Relaxed structures from a DFT study of Ag on Si's site in Si (Fd-3m)

They can include metastable forms and reference structures, such as a clean host or a free molecule. Learned potentials proposed many of the starting structures, and made any amorphous part.

A periodic cell (AgSi255, charge +1, net moment 2 μB), relaxed in DD-r2SCAN (8.5% exact exchange):
256
Lattice="-10.8755 10.8755 10.8755 10.8755 -10.8755 10.8755 10.8755 10.8755 -10.8755" pbc="T T T"
Si 10.837 8.166 -8.147
Si 8.123 8.124 -5.445
Si 6.772 6.772 -4.072
Si 12.228 6.779 -4.067
Si 6.799 12.227 -4.086
Si 4.08 14.953 -4.077
Si 9.455 9.39 -4.017
Si 10.875 2.716 -2.718
Si 8.155 5.432 -2.717
Si 13.599 5.429 -2.712
Si 10.883 8.124 -2.685
Si 5.433 8.155 -2.72
Si 2.718 10.877 -2.717
Si 8.161 10.876 -2.724
Si 5.441 13.593 -2.721
Si 2.718 16.315 -2.717
Si 9.516 1.357 -1.358
Si 6.795 4.074 -1.357
Si 12.233 4.073 -1.356
Si 4.075 6.796 -1.358
Si 1.359 9.517 -1.36
Si 6.795 9.507 -1.358
Si 4.079 12.236 -1.36
Si 1.361 14.958 -1.355
Si 9.509 6.772 -1.334
Si 5.433 0.008 0.005
Si 10.875 -0.001 0
Si 2.723 2.726 -0.008
Si 8.158 2.718 0
Si 13.594 2.715 0.001
Si 5.438 5.439 -0.001
Si 10.879 5.422 0.016
Si 2.719 8.159 -0.001
Si 8.158 8.155 0.004
Si 0 10.875 0
Si 5.437 10.879 0
Si 2.718 13.597 0.002
Si 1.353 1.37 1.342
Si 17.647 1.366 1.334
Si 4.072 -1.361 1.365
Si 9.517 -1.361 1.359
Si 14.95 -1.36 1.358
Si 6.8 1.36 1.36
Si 12.234 1.358 1.36
Si 4.078 4.08 1.359
Si 9.515 4.069 1.369
Si 14.951 4.08 1.359
Si 1.359 6.8 1.358
Si 6.795 6.796 1.362
Si 12.235 6.796 1.363
Si -1.358 9.517 1.36
Si 4.079 9.515 1.359
Si 9.515 9.516 1.363
Si 1.36 12.234 1.359
Si 6.798 12.236 1.358
Si -1.36 14.95 1.36
Si 4.077 14.957 1.361
Si 1.36 17.678 1.365
Si 5.433 -2.711 2.727
Si 10.874 -2.72 2.718
Si 2.709 0.038 2.728
Si 8.159 0 2.718
Si 13.592 -0.001 2.719
Si 18.998 -0.008 2.687
Si 5.446 2.726 2.714
Si 10.877 2.714 2.724
Si 16.309 2.717 2.718
Si 0.007 2.752 2.686
Si -2.718 5.442 2.718
Si 2.721 5.442 2.716
Si 8.16 5.439 2.719
Si 13.594 5.437 2.721
Si 0 8.158 2.719
Si 5.438 8.159 2.719
Si 10.876 8.156 2.721
Si -2.715 10.873 2.724
Si 2.719 10.876 2.718
Si 8.155 10.877 2.72
Si 0 13.591 2.718
Si 5.435 13.596 2.719
Si 2.711 16.317 2.727
Si 1.402 -1.403 4.035
Si -1.421 1.42 3.953
Si 4.072 -4.073 4.077
Si 9.517 -4.079 4.077
Si 14.95 -4.08 4.078
Si 6.802 -1.357 4.08
Si 12.235 -1.36 4.079
Si 17.664 -1.36 4.078
Si 4.096 1.37 4.085
Si 9.517 1.358 4.081
Si 14.95 1.36 4.078
Si 1.359 4.087 4.078
Si 6.802 4.082 4.08
Si 12.234 4.078 4.08
Si -1.361 6.801 4.078
Si 4.079 6.8 4.078
Si 9.517 6.798 4.079
Si -4.079 9.516 4.08
Si 1.359 9.516 4.079
Si 6.797 9.517 4.079
Si -1.358 12.234 4.081
Si 4.078 12.234 4.077
Si 1.357 14.948 4.08
Si -1.371 17.655 4.085
Si 5.433 -5.433 5.446
Si 10.875 -5.438 5.437
Si 8.159 -2.72 5.438
Si 13.592 -2.719 5.437
Si 5.446 0.003 5.44
Si 10.876 0.001 5.439
Si 16.306 -0.002 5.436
Si -2.715 2.714 5.439
Si 8.159 2.72 5.438
Si 13.593 2.72 5.44
Si 2.751 2.752 5.43
Si -5.438 5.438 5.441
Si 0.001 5.444 5.436
Si 10.876 5.438 5.438
Si 5.453 5.453 5.434
Si -2.721 8.157 5.44
Si 2.719 8.158 5.437
Si 8.161 8.161 5.436
Si -5.438 10.875 5.438
Si -0.002 10.875 5.439
Si 5.437 10.875 5.437
Si -2.721 13.591 5.438
Si 2.719 13.591 5.438
Si -0.003 16.304 5.44
Si 2.709 -2.71 5.476
Ag -0.051 0.051 5.489
Si 9.516 -6.796 6.795
Si 6.8 -4.078 6.798
Si 12.233 -4.078 6.796
Si 4.096 -1.353 6.808
Si 9.517 -1.357 6.796
Si 14.95 -1.36 6.798
Si 6.803 1.363 6.801
Si 12.235 1.362 6.8
Si -1.352 4.076 6.789
Si 4.103 4.103 6.804
Si 9.518 4.079 6.797
Si -4.078 6.795 6.798
Si 1.359 6.801 6.798
Si 6.806 6.806 6.798
Si 12.236 6.796 6.796
Si -6.797 9.515 6.796
Si -1.363 9.515 6.8
Si 4.077 9.517 6.796
Si 9.517 9.518 6.796
Si -4.08 12.233 6.797
Si 1.357 12.234 6.796
Si 6.796 12.235 6.795
Si -1.363 14.947 6.801
Si 4.077 14.95 6.798
Si 1.485 1.42 6.858
Si 10.875 -8.156 8.154
Si 8.158 -5.438 8.156
Si 13.594 -5.437 8.153
Si 5.446 -2.723 8.164
Si 10.877 -2.714 8.152
Si 2.751 -0.007 8.19
Si 8.159 0 8.158
Si -0.002 2.714 8.152
Si 5.443 2.721 8.158
Si 10.874 2.722 8.16
Si -2.718 5.434 8.155
Si 2.719 5.442 8.155
Si 8.157 5.437 8.155
Si -5.44 8.157 8.159
Si -0.002 8.157 8.158
Si 5.436 8.157 8.153
Si 10.875 8.156 8.154
Si -2.723 10.876 8.16
Si 2.713 10.873 8.152
Si 8.155 10.875 8.154
Si -5.438 13.593 8.155
Si 5.437 13.592 8.156
Si 6.795 -6.795 9.512
Si 12.233 -6.794 9.511
Si 4.078 -4.079 9.518
Si 9.515 -4.069 9.507
Si 1.359 -1.36 9.525
Si 6.802 -1.358 9.52
Si -1.352 1.351 9.514
Si 4.103 1.366 9.541
Si 9.518 1.359 9.517
Si -4.077 4.076 9.514
Si 1.368 4.08 9.518
Si 6.801 4.08 9.518
Si -6.799 6.798 9.519
Si -1.361 6.795 9.515
Si 4.079 6.8 9.518
Si 9.515 6.798 9.513
Si -4.083 9.514 9.521
Si 1.358 9.516 9.516
Si 6.793 9.517 9.511
Si -6.798 12.235 9.513
Si 4.069 12.236 9.507
Si 8.154 -8.155 10.87
Si 5.438 -5.439 10.877
Si 10.879 -5.423 10.86
Si 2.721 -2.721 10.88
Si 8.16 -2.719 10.877
Si 0.001 -0.002 10.882
Si 5.453 -0.004 10.891
Si -2.718 2.717 10.872
Si 2.719 2.717 10.88
Si 8.157 2.717 10.875
Si -5.44 5.439 10.877
Si -0.004 5.438 10.876
Si 5.436 5.436 10.875
Si 10.867 5.442 10.88
Si -8.165 8.164 10.88
Si -2.722 8.157 10.878
Si 2.716 8.156 10.875
Si 8.149 8.152 10.867
Si 5.422 10.871 10.86
Si 9.509 -6.772 12.21
Si 6.795 -4.076 12.234
Si 4.079 -1.36 12.238
Si 1.359 1.36 12.239
Si 6.806 1.36 12.244
Si -1.361 4.077 12.233
Si 4.079 4.08 12.238
Si -4.082 6.798 12.236
Si 1.36 6.796 12.234
Si 6.795 6.796 12.235
Si 9.505 9.522 12.217
Si 5.438 -2.719 13.597
Si 2.719 -0.001 13.596
Si -0.002 2.72 13.595
Si 5.436 2.715 13.595
Si -2.722 5.439 13.595
Si 2.716 5.437 13.594
Si 8.149 5.429 13.59
Si 5.433 8.154 13.592
Si 6.795 -6.796 14.945
Si 4.079 -4.079 14.953
Si 1.359 -1.359 14.954
Si -1.363 1.362 14.953
Si 4.077 1.358 14.955
Si -4.083 4.083 14.952
Si 1.358 4.078 14.954
Si 6.793 4.073 14.955
Si 2.719 -2.72 16.314
Si -0.002 0.001 16.313
Si -2.723 2.722 16.314
Si 2.713 2.714 16.311
Si 5.422 5.422 16.31
Si 1.357 1.358 17.672
Si 4.069 4.069 17.674
Si 2.719 0 19.029
Si 1.357 -1.358 20.386
Si -1.363 1.363 20.385
Si -0.003 0.002 21.742

A periodic cell (AgSi255, net moment 1 μB), relaxed in DD-r2SCAN (8.5% exact exchange):
256
Lattice="-10.8755 10.8755 10.8755 10.8755 -10.8755 10.8755 10.8755 10.8755 -10.8755" pbc="T T T"
Si 10.863 8.169 -8.156
Si 9.516 6.797 -6.797
Si 6.796 9.516 -6.798
Si 5.437 5.437 -5.438
Si 10.863 5.438 -5.425
Si 16.311 5.436 -5.437
Si 8.156 8.157 -5.437
Si 5.438 10.875 -5.438
Si 4.078 4.078 -4.078
Si 9.507 4.077 -4.07
Si 14.953 4.078 -4.076
Si 6.797 6.797 -4.078
Si 12.235 6.797 -4.078
Si 9.516 9.516 -4.078
Si 6.796 12.235 -4.078
Si 5.437 2.719 -2.718
Si 10.875 2.719 -2.718
Si 16.313 2.719 -2.718
Si 2.719 5.438 -2.719
Si 8.151 5.438 -2.713
Si 13.594 5.438 -2.718
Si 5.438 8.156 -2.719
Si 10.875 8.157 -2.718
Si 8.156 10.876 -2.718
Si 5.437 13.597 -2.72
Si 2.721 16.313 -2.72
Si 4.078 1.359 -1.359
Si 9.516 1.36 -1.359
Si 14.953 1.359 -1.359
Si 1.362 4.079 -1.356
Si 6.794 4.078 -1.356
Si 12.234 4.078 -1.359
Si 4.078 6.797 -1.36
Si 9.515 6.797 -1.359
Si 1.359 9.515 -1.359
Si 6.796 9.516 -1.359
Si 4.082 12.22 -1.374
Si 2.64 13.516 -0.078
Si -0.001 0.001 0
Si 5.438 0.001 0
Si 10.88 0.005 0
Si 16.312 0 0
Si 2.72 2.718 0.002
Si 8.156 2.719 0.001
Si 13.595 2.72 0
Si -0.001 5.438 0.001
Si 5.436 5.438 0.002
Si 10.875 5.437 0
Si 16.311 5.436 0
Si 2.718 8.155 0
Si 8.157 8.156 0
Si 5.437 10.874 0.003
Si -0.002 16.313 0.003
Si 4.078 -1.358 1.36
Si 9.524 -1.351 1.361
Si 14.953 -1.359 1.36
Si 20.383 -1.351 1.358
Si 1.359 1.359 1.36
Si 6.797 1.359 1.36
Si 12.238 1.363 1.36
Si 17.669 1.363 1.359
Si -1.36 4.078 1.36
Si 4.078 4.078 1.36
Si 9.515 4.078 1.36
Si 14.953 4.078 1.36
Si 1.358 6.797 1.36
Si 6.797 6.797 1.36
Si 12.238 6.794 1.359
Si 4.078 9.514 1.36
Si 9.524 9.508 1.358
Si 1.344 12.22 1.364
Si 6.808 12.225 1.36
Ag 4.075 14.951 1.357
Si 1.349 17.684 1.36
Si 5.436 -2.719 2.717
Si 10.875 -2.719 2.719
Si 16.313 -2.719 2.719
Si 2.718 0.001 2.719
Si 8.156 0 2.719
Si 13.594 0 2.719
Si 19.026 0.005 2.72
Si 0 2.719 2.719
Si 5.436 2.718 2.718
Si 10.875 2.719 2.719
Si 16.312 2.72 2.72
Si -2.72 5.437 2.719
Si 2.72 5.438 2.718
Si 8.156 5.438 2.719
Si 13.595 5.437 2.72
Si -0.001 8.156 2.72
Si 5.438 8.156 2.72
Si 10.88 8.152 2.72
Si -2.72 10.875 2.72
Si 2.721 10.874 2.719
Si 8.168 10.864 2.72
Si -0.002 13.597 2.719
Si -2.72 16.314 2.72
Si 5.495 13.538 2.776
Si 2.662 16.37 2.776
Si 4.077 -4.067 4.09
Si 9.515 -4.079 4.078
Si 1.359 -1.359 4.079
Si 6.796 -1.36 4.078
Si 12.235 -1.36 4.078
Si -1.36 1.36 4.078
Si 4.078 1.359 4.079
Si 9.515 1.36 4.078
Si 14.953 1.359 4.078
Si -4.079 4.078 4.079
Si 1.362 4.078 4.076
Si 6.793 4.079 4.075
Si 12.234 4.078 4.078
Si -1.36 6.797 4.078
Si 4.078 6.797 4.079
Si 9.516 6.797 4.078
Si -4.08 9.516 4.078
Si 1.359 9.516 4.078
Si 6.797 9.516 4.079
Si -1.36 12.235 4.078
Si 4.078 12.225 4.09
Si -4.079 14.954 4.079
Si 1.349 14.954 4.09
Si 10.875 -5.438 5.438
Si 8.155 -2.72 5.437
Si 13.593 -2.725 5.432
Si -0.001 0.001 5.438
Si 5.437 0 5.438
Si 10.875 0 5.437
Si -2.719 2.719 5.438
Si 2.719 2.719 5.438
Si 8.15 2.718 5.432
Si 13.594 2.719 5.437
Si -5.438 5.438 5.437
Si 0.005 5.438 5.433
Si 5.437 5.438 5.438
Si 10.875 5.438 5.437
Si -2.719 8.157 5.437
Si 2.718 8.156 5.439
Si 8.156 8.156 5.438
Si 0 10.876 5.437
Si -2.72 13.594 5.439
Si 2.72 13.596 5.439
Si 2.718 -2.707 5.45
Si 5.438 10.864 5.45
Si 9.524 -6.796 6.806
Si 6.796 -4.079 6.797
Si 12.235 -4.079 6.797
Si 4.079 -1.351 6.806
Si 9.515 -1.36 6.797
Si 14.955 -1.369 6.787
Si 1.359 1.36 6.798
Si 6.796 1.36 6.797
Si 12.235 1.36 6.797
Si -1.351 4.077 6.789
Si 4.078 4.078 6.797
Si 9.505 4.08 6.787
Si 14.953 4.078 6.795
Si -4.079 6.797 6.798
Si 1.359 6.797 6.797
Si 6.796 6.797 6.798
Si 12.235 6.797 6.798
Si -1.36 9.516 6.797
Si 4.076 9.508 6.806
Si 9.516 9.516 6.798
Si -4.079 12.235 6.797
Si 1.36 12.236 6.797
Si 6.797 12.235 6.798
Si 13.593 -0.014 8.143
Si 10.861 2.718 8.143
Si -2.707 5.438 8.145
Si -5.438 8.169 8.145
Si 10.88 -8.157 8.162
Si 8.156 -5.438 8.157
Si 5.437 -2.719 8.157
Si 10.875 -2.72 8.156
Si 2.718 0.005 8.162
Si 8.155 0 8.156
Si 0 2.719 8.157
Si 5.437 2.719 8.157
Si 2.718 5.437 8.157
Si 8.155 5.438 8.157
Si 0 8.157 8.157
Si 5.438 8.152 8.162
Si 10.876 8.156 8.158
Si -8.157 10.876 8.157
Si -2.719 10.876 8.157
Si 2.718 10.875 8.157
Si 8.156 10.875 8.158
Si 9.516 -9.516 9.517
Si 6.797 -6.797 9.516
Si 4.078 -4.078 9.516
Si 9.515 -4.079 9.517
Si 1.359 -1.359 9.517
Si 6.796 -1.36 9.517
Si -1.36 1.36 9.517
Si 4.078 1.363 9.52
Si 9.515 1.36 9.517
Si -4.068 4.079 9.506
Si 1.359 4.078 9.516
Si 6.796 4.078 9.516
Si 12.219 4.083 9.501
Si -6.797 6.809 9.506
Si -1.36 6.797 9.517
Si 4.077 6.794 9.519
Si 9.516 6.797 9.517
Si -9.516 9.516 9.517
Si -4.079 9.517 9.517
Si 1.359 9.517 9.517
Si 6.796 9.516 9.517
Si -5.381 5.495 10.82
Si 8.156 -8.156 10.876
Si 2.719 -2.719 10.876
Si 8.15 -2.725 10.875
Si 0 0 10.876
Si 5.437 0 10.876
Si 10.861 -0.014 10.875
Si -2.719 2.72 10.877
Si 2.718 2.72 10.877
Si 8.155 2.719 10.876
Si 0 5.438 10.876
Si 5.438 5.437 10.877
Si -8.156 8.157 10.877
Si -2.707 8.169 10.876
Si 2.718 8.157 10.876
Si 8.156 8.157 10.876
Si 6.793 -4.082 12.236
Si 4.078 -1.359 12.235
Si 9.505 -1.37 12.237
Si 1.359 1.359 12.235
Si 6.796 1.359 12.235
Si -1.358 4.078 12.235
Si 4.078 4.078 12.235
Si 9.513 4.078 12.235
Si -4.067 6.809 12.235
Si 1.359 6.798 12.235
Si 6.797 6.798 12.235
Si 5.437 -2.719 13.595
Si 2.718 0 13.594
Si 0 2.719 13.595
Si 5.438 2.72 13.594
Si -2.719 5.436 13.593
Si 2.718 5.436 13.593
Si 4.078 -4.078 14.954
Si 1.359 -1.36 14.954
Si -1.36 1.36 14.954
Si 4.077 1.363 14.951
Si -4.067 4.078 14.966
Si 1.359 4.078 14.954
Si 4.079 6.794 14.951
Si 2.718 -2.718 16.313
Si 0 0 16.314
Si 5.438 0.005 16.308
Si -2.707 2.719 16.326
Si 2.718 2.719 16.314
Si 4.076 -1.351 17.665
Si 1.359 1.36 17.673

A periodic cell (AgSi255, charge -1), relaxed in DD-r2SCAN (8.5% exact exchange):
256
Lattice="-10.8755 10.8755 10.8755 10.8755 -10.8755 10.8755 10.8755 10.8755 -10.8755" pbc="T T T"
Si 10.871 8.156 -8.156
Si 12.23 9.518 -6.799
Si 9.505 12.24 -6.8
Si 8.149 8.149 -5.444
Si 10.866 10.878 -5.443
Si 8.142 13.606 -5.447
Si 9.522 4.08 -4.074
Si 14.951 4.084 -4.075
Si 6.792 6.785 -4.083
Si 12.234 6.798 -4.085
Si 9.505 9.514 -4.089
Si 6.766 12.24 -4.108
Si 8.112 10.874 -2.763
Si 5.446 2.715 -2.709
Si 10.884 2.731 -2.704
Si 16.307 2.727 -2.711
Si 2.722 5.424 -2.72
Si 8.159 5.438 -2.716
Si 13.598 5.451 -2.717
Si 5.431 8.149 -2.726
Si 10.873 8.157 -2.73
Si 5.428 13.606 -2.733
Si 4.082 1.358 -1.352
Si 1.358 4.077 -1.353
Si 6.8 4.08 -1.353
Si 4.075 6.791 -1.362
Si 9.515 6.805 -1.36
Si 6.786 9.514 -1.37
Si 12.225 9.519 -1.375
Si 4.075 12.24 -1.37
Si 9.454 12.235 -1.421
Si 1.362 14.96 -1.362
Si 6.79 14.955 -1.363
Si 1.355 20.393 -1.352
Si 9.546 1.365 -1.329
Si 14.948 1.366 -1.35
Si 20.38 1.362 -1.348
Si 12.238 4.103 -1.347
Si 10.785 10.867 -0.09
Si 5.446 0.002 0.006
Si 10.894 -0.002 0.02
Si 16.293 0.002 0.02
Si 21.742 -0.002 0.006
Si 2.718 2.716 0.004
Si 8.17 2.731 0.009
Si 13.595 2.736 0.007
Si 0.002 5.439 0.002
Si 5.435 5.436 0.002
Si 10.892 5.48 0.017
Si 2.719 8.155 -0.004
Si 8.144 8.157 -0.002
Si 5.431 10.878 -0.009
Si 2.718 13.596 -0.004
Si 8.146 13.591 -0.009
Si 0.002 16.315 0.003
Si 5.435 16.312 0.002
Si 4.082 -1.358 1.362
Si 9.525 -1.366 1.365
Si 14.944 -1.369 1.369
Si 20.38 -1.364 1.363
Si 1.355 1.358 1.362
Si 6.807 1.364 1.363
Si 12.243 1.369 1.369
Si 17.663 1.366 1.365
Si -1.363 4.084 1.362
Si 4.077 4.076 1.361
Si 9.527 4.103 1.363
Si 14.95 4.104 1.363
Si 1.36 6.799 1.36
Si 6.79 6.798 1.359
Si 12.25 6.867 1.375
Si -1.353 9.518 1.356
Si 4.076 9.518 1.356
Si 9.499 9.519 1.351
Si 1.361 12.233 1.356
Si 6.789 12.233 1.356
Si -1.354 14.953 1.359
Si 4.076 14.952 1.36
Si 1.36 17.675 1.361
Si 5.441 -2.72 2.719
Si 2.718 0 2.719
Si 8.166 0 2.719
Si 13.594 0 2.719
Si 19.022 0 2.719
Si -0.005 2.72 2.719
Si 5.441 2.72 2.72
Si 10.882 2.736 2.72
Si 16.306 2.736 2.718
Si 2.718 5.438 2.719
Si 8.157 5.451 2.723
Si 13.594 5.476 2.719
Si 0.003 8.16 2.72
Si 5.433 8.16 2.719
Si 10.884 8.222 2.749
Si -2.709 10.876 2.719
Si 2.718 10.876 2.719
Si 8.146 10.876 2.719
Si 0.003 13.591 2.719
Si 5.433 13.591 2.72
Si -2.721 16.3 2.723
Si 2.718 16.313 2.719
Si 4.077 -4.076 4.077
Si 6.808 -1.364 4.076
Si 12.243 -1.369 4.07
Si 17.663 -1.366 4.073
Si 4.082 1.358 4.077
Si 9.525 1.366 4.073
Si 14.944 1.369 4.07
Si 1.36 4.076 4.077
Si 6.8 4.084 4.076
Si 12.237 4.104 4.076
Si -1.354 6.798 4.079
Si 4.076 6.799 4.078
Si 9.517 6.823 4.074
Si -4.063 9.519 4.088
Si 1.361 9.518 4.083
Si 6.789 9.518 4.082
Si -1.353 12.233 4.082
Si 4.076 12.233 4.083
Si 9.499 12.232 4.088
Si 1.36 14.952 4.078
Si 6.79 14.953 4.079
Si -1.363 17.667 4.076
Si 5.435 -5.437 5.436
Si 2.718 -2.716 5.434
Si 8.17 -2.731 5.429
Si 13.595 -2.736 5.431
Si 5.446 -0.002 5.432
Si 10.894 0.002 5.419
Si 16.293 -0.002 5.419
Si 2.719 2.716 5.434
Si 8.163 2.727 5.432
Si 13.593 2.736 5.431
Si 0.001 5.436 5.436
Si 5.435 5.439 5.436
Si 10.877 5.463 5.436
Si -2.708 8.157 5.44
Si 2.718 8.156 5.442
Si 8.146 8.16 5.447
Si 0.005 10.878 5.447
Si 5.431 10.873 5.447
Si -2.71 13.591 5.447
Si 2.719 13.596 5.442
Si 8.144 13.594 5.44
Si 0.002 16.312 5.436
Si -5.348 10.867 5.528
Si 10.785 10.884 5.528
Si 6.8 -4.08 6.791
Si 12.238 -4.103 6.786
Si 4.082 -1.358 6.79
Si 9.546 -1.365 6.767
Si 14.948 -1.366 6.788
Si 1.355 1.358 6.79
Si 6.807 1.362 6.787
Si 12.24 1.366 6.788
Si -1.364 4.08 6.791
Si 4.079 4.078 6.791
Si 9.521 4.091 6.792
Si 14.95 4.103 6.786
Si -4.078 6.805 6.798
Si 1.362 6.791 6.8
Si 6.79 6.796 6.801
Si 12.239 6.823 6.796
Si -6.789 9.519 6.814
Si -1.349 9.514 6.808
Si 4.075 9.511 6.808
Si 1.362 12.24 6.808
Si 6.786 12.237 6.808
Si 9.454 9.516 6.859
Si -4.017 12.235 6.859
Si 5.446 -2.715 8.147
Si 10.884 -2.731 8.143
Si 2.718 0 8.146
Si 8.2 0.002 8.113
Si 13.594 0 8.147
Si -0.01 2.715 8.147
Si 5.44 2.718 8.145
Si 10.881 2.727 8.15
Si 10.873 -8.157 8.169
Si 8.159 -5.438 8.154
Si -2.722 5.438 8.154
Si 2.714 5.425 8.158
Si 8.154 5.437 8.159
Si 13.59 5.451 8.156
Si 0.005 8.149 8.164
Si 5.428 8.145 8.171
Si -5.436 8.157 8.169
Si 10.866 8.16 8.167
Si -8.157 10.876 8.167
Si -2.675 10.874 8.201
Si 2.718 10.876 8.167
Si 8.112 10.878 8.201
Si 6.792 -6.785 9.521
Si 4.073 -4.053 9.518
Si 9.522 -4.08 9.513
Si 6.858 -1.359 9.455
Si 12.237 -1.364 9.506
Si 4.087 1.356 9.5
Si 9.526 1.362 9.506
Si 1.364 4.053 9.518
Si 6.797 4.07 9.516
Si -6.797 6.798 9.523
Si -1.355 6.785 9.521
Si 4.075 6.773 9.528
Si 9.512 6.796 9.523
Si -4.068 9.514 9.527
Si 1.364 9.509 9.526
Si 6.766 9.511 9.547
Si 5.527 0.009 10.786
Si 8.149 -8.149 10.882
Si 5.436 -5.412 10.877
Si 2.748 -2.653 10.885
Si 8.166 -2.715 10.867
Si 10.881 -0.002 10.867
Si 2.689 2.654 10.884
Si 8.168 2.718 10.873
Si 0.001 5.412 10.877
Si 5.42 5.395 10.893
Si -2.712 8.149 10.882
Si 2.717 8.14 10.883
Si 8.142 8.145 10.885
Si -8.157 8.16 10.88
Si 4.175 -1.257 12.138
Si 1.262 1.257 12.138
Si 6.795 -4.053 12.24
Si 6.813 1.356 12.226
Si -1.359 4.053 12.24
Si -4.076 6.791 12.238
Si 1.362 6.771 12.238
Si 6.785 6.773 12.238
Si 4.063 4.009 12.25
Si 8.155 -5.424 13.591
Si 5.428 -2.653 13.565
Ag 2.718 0 13.595
Si 0.008 2.653 13.565
Si 5.428 2.653 13.624
Si -2.718 5.424 13.591
Si 2.718 5.399 13.595
Si 0.006 8.14 13.594
Si 5.43 8.14 13.596
Si 4.063 -4.009 14.939
Si 1.374 4.009 14.939
Si 6.795 4.053 14.949
Si 6.785 -6.773 14.951
Si -1.348 6.773 14.951
Si 4.075 6.771 14.951
Si 1.262 -1.257 15.051
Si 4.175 1.257 15.051
Si 5.42 -5.395 16.297
Si 2.689 -2.654 16.305
Si 2.748 2.653 16.305
Si 0.016 5.395 16.297
Si 5.436 5.412 16.312
Si 1.35 1.356 17.689
Si -1.361 4.07 17.674
Si 4.073 4.053 17.672
